Relaxed structures from a DFT study of Ti(CH3CH(CH3)O)4 adsorbed on N/Ti-terminated TiN(100)

They can include metastable forms and reference structures, such as a clean host or a free molecule. Learned potentials proposed many of the starting structures, and made any amorphous part.

A slab (C12H28N60O4Ti61), relaxed in rev-vdW-DF2 with the first 60 atoms held:
165
Lattice="12.3329 0 0 -5.8037 10.882 0 0 0 25" pbc="T T F"
N 0.01 0 6
Ti 7.627 0.363 6
N 2.912 0.726 6
Ti 10.529 1.088 6
N 5.814 1.451 6
Ti 1.098 1.814 6
N 8.716 2.176 6
Ti 4 2.539 6
N -0.715 2.902 6
Ti 6.902 3.265 6
N 2.186 3.627 6
Ti 9.804 3.99 6
N 5.088 4.353 6
Ti 0.373 4.715 6
N 7.99 5.078 6
Ti 3.275 5.441 6
N -1.441 5.804 6
Ti 6.177 6.167 6
N 1.461 6.529 6
Ti -3.255 6.892 6
N 4.363 7.255 6
Ti -0.353 7.617 6
N 7.265 7.98 6
Ti 2.549 8.343 6
N -2.166 8.706 6
Ti 5.451 9.068 6
N 0.736 9.431 6
Ti -3.98 9.794 6
N 3.637 10.156 6
Ti -1.078 10.519 6
Ti 0.01 0 8.115
N 7.627 0.363 8.115
Ti 2.912 0.726 8.115
N 10.529 1.088 8.115
Ti 5.814 1.451 8.115
N 1.098 1.814 8.115
Ti 8.716 2.176 8.115
N 4 2.539 8.115
Ti -0.715 2.902 8.115
N 6.902 3.265 8.115
Ti 2.186 3.627 8.115
N 9.804 3.99 8.115
Ti 5.088 4.353 8.115
N 0.373 4.715 8.115
Ti 7.99 5.078 8.115
N 3.275 5.441 8.115
Ti -1.441 5.804 8.115
N 6.177 6.167 8.115
Ti 1.461 6.529 8.115
N -3.255 6.892 8.115
Ti 4.363 7.255 8.115
N -0.353 7.617 8.115
Ti 7.265 7.98 8.115
N 2.549 8.343 8.115
Ti -2.166 8.706 8.115
N 5.451 9.068 8.115
Ti 0.736 9.431 8.115
N -3.98 9.794 8.115
Ti 3.637 10.156 8.115
N -1.078 10.519 8.115
Ti 7.629 0.365 10.224
Ti 10.559 1.097 10.226
N 5.809 1.454 10.238
N 8.72 2.174 10.238
Ti 3.97 2.531 10.226
Ti 6.9 3.262 10.223
Ti 9.82 3.976 10.234
N 5.085 4.348 10.239
Ti 0.382 4.686 10.225
N 7.992 5.076 10.241
Ti 3.258 5.415 10.229
N -1.437 5.801 10.243
Ti 6.174 6.169 10.211
N 1.459 6.524 10.243
Ti -3.258 6.892 10.216
N 4.363 7.255 10.239
Ti -0.349 7.618 10.216
N 7.266 7.986 10.243
Ti 2.552 8.341 10.211
N -2.17 8.709 10.243
Ti 5.468 9.094 10.23
N 0.734 9.434 10.241
Ti -3.99 9.824 10.225
N 3.641 10.161 10.239
Ti -1.095 10.534 10.235
N 0.014 0.008 10.267
N 2.908 0.727 10.267
N -0.712 2.901 10.266
N 2.182 3.62 10.267
Ti 1.098 1.814 10.407
Ti 5.827 1.459 12.236
Ti 8.702 2.168 12.236
Ti 5.109 4.359 12.224
Ti 7.99 5.079 12.228
Ti -1.442 5.823 12.23
Ti 1.452 6.551 12.229
Ti 4.363 7.255 12.218
Ti 7.273 7.96 12.229
Ti -2.166 8.687 12.23
Ti 0.735 9.431 12.229
Ti 3.616 10.151 12.224
N 10.501 1.079 12.337
N 4.027 2.549 12.337
N 7.626 0.358 12.395
Ti 2.972 0.683 12.408
N 1.097 1.814 12.429
Ti -0.777 2.945 12.407
N 6.902 3.27 12.395
Ti 2.23 3.688 12.412
N 9.782 4.008 12.371
N 0.369 4.749 12.355
N 3.288 5.468 12.371
N 6.178 6.166 12.389
N -3.256 6.89 12.395
N -0.352 7.62 12.394
N 2.548 8.344 12.389
N 5.437 9.042 12.371
N -3.977 9.761 12.355
N -1.058 10.502 12.372
Ti 6.495 10.822 12.412
Ti 1.095 1.815 14.342
O 0.026 0.122 14.519
O 2.814 0.781 14.494
O -0.623 2.853 14.494
O 2.165 3.509 14.52
H 5.686 0.842 14.59
H 8.832 2.793 14.586
H 3.78 5.637 14.726
H 4.903 8.907 14.726
H 9.687 1.236 14.93
H 4.835 2.4 14.938
H -2.31 4.941 14.918
H -1.308 9.575 14.935
C 5.048 1.39 15.311
C 9.471 2.246 15.305
H 1.357 5.247 15.272
H 7.328 9.257 15.285
C 2.128 4.493 15.548
C 3.747 0.624 15.559
C -1.562 3.013 15.554
C 6.569 10.026 15.552
C 3.48 5.189 15.683
C 5.204 9.354 15.683
C -1.824 4.497 15.802
C -1.798 10.023 15.815
H 4.252 4.465 15.992
H -0.886 5.038 15.995
H -2.738 9.485 16.004
H 4.444 10.091 15.985
H 5.632 1.468 16.242
H 8.888 2.164 16.236
H 3.428 5.986 16.442
H 5.238 8.559 16.445
H 3.288 1.062 16.471
H -1.107 2.581 16.47
H 9.839 4.636 16.666
H -1.134 9.887 16.683
H 1.406 0.304 16.807
H 0.776 3.314 16.801
C 1.736 3.846 16.876
C -5.369 10.674 16.878
H 12.001 0.523 17.182
H 2.515 3.131 17.189
H 1.632 4.604 17.667
H -5.285 9.919 17.675

A slab (C12H28N60O4Ti61), relaxed in rev-vdW-DF2 with the first 60 atoms held:
165
Lattice="12.3329 0 0 -5.8037 10.882 0 0 0 25" pbc="T T F"
N 0.01 0 6
Ti 7.627 0.363 6
N 2.912 0.726 6
Ti 10.529 1.088 6
N 5.814 1.451 6
Ti 1.098 1.814 6
N 8.716 2.176 6
Ti 4 2.539 6
N -0.715 2.902 6
Ti 6.902 3.265 6
N 2.186 3.627 6
Ti 9.804 3.99 6
N 5.088 4.353 6
Ti 0.373 4.715 6
N 7.99 5.078 6
Ti 3.275 5.441 6
N -1.441 5.804 6
Ti 6.177 6.167 6
N 1.461 6.529 6
Ti -3.255 6.892 6
N 4.363 7.255 6
Ti -0.353 7.617 6
N 7.265 7.98 6
Ti 2.549 8.343 6
N -2.166 8.706 6
Ti 5.451 9.068 6
N 0.736 9.431 6
Ti -3.98 9.794 6
N 3.637 10.156 6
Ti -1.078 10.519 6
Ti 0.01 0 8.115
N 7.627 0.363 8.115
Ti 2.912 0.726 8.115
N 10.529 1.088 8.115
Ti 5.814 1.451 8.115
N 1.098 1.814 8.115
Ti 8.716 2.176 8.115
N 4 2.539 8.115
Ti -0.715 2.902 8.115
N 6.902 3.265 8.115
Ti 2.186 3.627 8.115
N 9.804 3.99 8.115
Ti 5.088 4.353 8.115
N 0.373 4.715 8.115
Ti 7.99 5.078 8.115
N 3.275 5.441 8.115
Ti -1.441 5.804 8.115
N 6.177 6.167 8.115
Ti 1.461 6.529 8.115
N -3.255 6.892 8.115
Ti 4.363 7.255 8.115
N -0.353 7.617 8.115
Ti 7.265 7.98 8.115
N 2.549 8.343 8.115
Ti -2.166 8.706 8.115
N 5.451 9.068 8.115
Ti 0.736 9.431 8.115
N -3.98 9.794 8.115
Ti 3.637 10.156 8.115
N -1.078 10.519 8.115
Ti 7.622 0.364 10.213
N 2.913 0.725 10.241
Ti 10.538 1.085 10.22
N 5.816 1.457 10.242
Ti 1.099 1.807 10.216
N 8.713 2.179 10.245
Ti 4.017 2.565 10.229
N -0.717 2.904 10.241
Ti 6.891 3.296 10.226
N 2.189 3.63 10.241
Ti 9.788 4.005 10.235
Ti 0.374 4.717 10.224
Ti 3.305 5.448 10.225
N -1.445 5.806 10.237
N 1.466 6.525 10.239
Ti -3.283 6.883 10.225
Ti -0.354 7.613 10.223
Ti 2.565 8.328 10.234
N -2.17 8.703 10.241
Ti 5.461 9.042 10.225
N 0.737 9.428 10.241
Ti -4 9.771 10.232
N 3.64 10.154 10.241
Ti -1.08 10.522 10.21
N -5.795 10.876 10.236
N 5.093 4.361 10.268
N 7.987 5.081 10.266
N 4.366 7.254 10.267
N 7.26 7.973 10.266
Ti 6.177 6.168 10.405
Ti 0.005 0.016 12.238
Ti 2.916 0.724 12.22
Ti 5.824 1.431 12.228
Ti 8.717 2.158 12.23
Ti -0.716 2.899 12.229
Ti 2.166 3.621 12.225
Ti -1.427 5.812 12.237
Ti 1.448 6.52 12.235
Ti -2.145 8.713 12.225
Ti 0.735 9.43 12.229
Ti 3.631 10.176 12.224
N 3.248 5.432 12.339
N -3.228 6.906 12.336
N 5.439 9.095 12.332
N 7.625 0.361 12.393
N 10.528 1.089 12.396
N 1.099 1.815 12.389
N 3.988 2.515 12.372
N 6.908 3.234 12.359
N 9.825 3.971 12.371
Ti 5.046 4.295 12.414
N 0.372 4.71 12.394
Ti 8.052 5.038 12.405
N 6.178 6.17 12.425
Ti 4.299 7.3 12.41
N -0.352 7.621 12.396
Ti 7.307 8.045 12.408
N 2.526 8.36 12.378
N -3.956 9.819 12.374
N -1.074 10.519 12.389
Ti 6.187 6.184 14.336
O 5.122 4.483 14.525
O 7.914 5.159 14.497
O 4.468 7.213 14.502
O 7.197 7.909 14.509
H -1.536 5.084 14.552
H -4.954 10.738 14.61
H 3.63 2.265 14.741
H 1.619 7.014 14.652
H 5.693 10.091 14.722
H -2.305 6.7 14.826
H 9.517 3.027 14.975
H 2.54 5.492 14.961
H 2.756 9.224 15.003
C -2.138 5.7 15.247
C 6.656 10.191 15.244
H 6.024 2.794 15.279
C 2.289 6.484 15.357
H -3.025 9.311 15.365
C 8.864 5.006 15.549
C 5.214 3.505 15.555
C 3.557 7.304 15.595
C 7.217 8.816 15.608
C 3.903 2.734 15.695
C 9.077 3.525 15.855
C 3.225 8.765 15.89
H 3.091 3.414 16
H 8.131 3.026 16.103
H 4.127 9.336 16.148
H 6.498 10.798 16.149
H -1.54 5.802 16.168
C -3.696 8.939 16.157
H 1.724 6.367 16.295
H 6.567 8.39 16.405
H 4.001 1.947 16.46
H 8.44 5.496 16.453
H 4.067 6.88 16.486
H -3.32 7.969 16.509
H 9.772 3.399 16.701
H 2.515 8.838 16.729
H 6.489 4.781 16.796
C 5.571 4.178 16.88
H -3.664 9.65 16.997
H 4.746 4.832 17.204
H 5.743 3.43 17.669

A slab (C12H28N60O4Ti61), relaxed in rev-vdW-DF2 with the first 60 atoms held:
165
Lattice="12.3329 0 0 -5.8037 10.882 0 0 0 25" pbc="T T F"
N 0.01 0 6
Ti 7.627 0.363 6
N 2.912 0.726 6
Ti 10.529 1.088 6
N 5.814 1.451 6
Ti 1.098 1.814 6
N 8.716 2.176 6
Ti 4 2.539 6
N -0.715 2.902 6
Ti 6.902 3.265 6
N 2.186 3.627 6
Ti 9.804 3.99 6
N 5.088 4.353 6
Ti 0.373 4.715 6
N 7.99 5.078 6
Ti 3.275 5.441 6
N -1.441 5.804 6
Ti 6.177 6.167 6
N 1.461 6.529 6
Ti -3.255 6.892 6
N 4.363 7.255 6
Ti -0.353 7.617 6
N 7.265 7.98 6
Ti 2.549 8.343 6
N -2.166 8.706 6
Ti 5.451 9.068 6
N 0.736 9.431 6
Ti -3.98 9.794 6
N 3.637 10.156 6
Ti -1.078 10.519 6
Ti 0.01 0 8.115
N 7.627 0.363 8.115
Ti 2.912 0.726 8.115
N 10.529 1.088 8.115
Ti 5.814 1.451 8.115
N 1.098 1.814 8.115
Ti 8.716 2.176 8.115
N 4 2.539 8.115
Ti -0.715 2.902 8.115
N 6.902 3.265 8.115
Ti 2.186 3.627 8.115
N 9.804 3.99 8.115
Ti 5.088 4.353 8.115
N 0.373 4.715 8.115
Ti 7.99 5.078 8.115
N 3.275 5.441 8.115
Ti -1.441 5.804 8.115
N 6.177 6.167 8.115
Ti 1.461 6.529 8.115
N -3.255 6.892 8.115
Ti 4.363 7.255 8.115
N -0.353 7.617 8.115
Ti 7.265 7.98 8.115
N 2.549 8.343 8.115
Ti -2.166 8.706 8.115
N 5.451 9.068 8.115
Ti 0.736 9.431 8.115
N -3.98 9.794 8.115
Ti 3.637 10.156 8.115
N -1.078 10.519 8.115
Ti 7.627 0.36 10.221
Ti 10.545 1.074 10.234
N 5.81 1.447 10.242
Ti 1.108 1.786 10.224
N 8.718 2.174 10.241
Ti 3.981 2.515 10.232
N -0.713 2.9 10.243
Ti 6.901 3.267 10.21
N 2.184 3.621 10.237
Ti 9.8 3.992 10.215
N 5.089 4.352 10.241
Ti 0.38 4.714 10.22
N 7.992 5.085 10.242
Ti 3.276 5.435 10.215
N -1.444 5.806 10.244
Ti 6.193 6.192 10.229
N 1.46 6.531 10.241
Ti -3.265 6.924 10.227
N 4.366 7.258 10.24
Ti -0.37 7.631 10.235
Ti 2.551 8.344 10.223
Ti 5.482 9.076 10.225
N 0.732 9.434 10.238
N 3.642 10.153 10.238
Ti -1.108 10.51 10.225
N 2.908 0.718 10.264
N 7.269 7.989 10.269
N -2.17 8.708 10.268
N -5.791 10.881 10.267
Ti -3.98 9.796 10.409
Ti 5.835 1.457 12.226
Ti 8.716 2.176 12.229
Ti -0.718 2.922 12.227
Ti 2.18 3.644 12.234
Ti 5.092 4.351 12.22
Ti 8 5.059 12.228
Ti -1.44 5.786 12.23
Ti 1.462 6.528 12.228
Ti 4.342 7.248 12.224
Ti 0.75 9.44 12.234
Ti 3.624 10.147 12.234
N 1.087 1.844 12.34
N 5.424 9.059 12.336
N -1.05 10.531 12.34
Ti 12.279 0.045 12.412
N 7.628 0.367 12.395
Ti 2.947 0.786 12.407
N 10.506 1.106 12.376
N 4.023 2.562 12.373
N 6.906 3.264 12.388
N 9.802 3.989 12.394
N 0.373 4.718 12.396
N 3.275 5.441 12.389
N 6.164 6.142 12.37
N -3.25 6.862 12.358
N -0.331 7.602 12.371
Ti 7.222 7.923 12.415
N 2.549 8.338 12.395
Ti -2.105 8.667 12.41
N -3.98 9.797 12.431
Ti -3.978 9.812 14.346
O 2.845 0.653 14.49
O 7.292 8.108 14.524
O -2.256 8.772 14.507
O -5.709 10.827 14.495
H 3.106 3.444 14.556
H 0.623 8.868 14.593
H 3.766 10.633 14.634
H 5.745 5.928 14.721
H -0.532 6.673 14.83
H 4.69 9.112 14.95
H 10.693 1.954 14.965
H -0.249 10.388 15.027
H 1.533 2.832 15.18
H 8.159 6.39 15.255
C -0.024 9.361 15.344
C 4.437 10.106 15.341
C 2.612 2.91 15.384
H 4.326 1.613 15.541
C 7.366 7.116 15.542
C 11.508 0.047 15.579
C 3.218 1.515 15.555
C -1.312 8.561 15.552
C 6.038 6.375 15.68
C -1.03 7.07 15.729
C 11.172 1.511 15.854
H -1.962 6.51 15.892
H 5.246 7.068 16.004
H -0.258 2.09 16.092
H 2.759 3.517 16.291
H 0.561 9.395 16.278
H 3.869 9.992 16.278
H 6.124 5.572 16.43
H -1.767 8.932 16.494
H 6.205 10.511 16.478
H -0.365 6.901 16.591
H 10.472 1.595 16.7
H -3.65 8.329 16.8
H 1.703 0.811 16.943
C 2.8 0.897 16.888
C 7.744 7.762 16.875
H -2.561 10.778 17.011
H 6.942 8.444 17.203
H 3.135 1.516 17.733
H 7.882 6.999 17.656
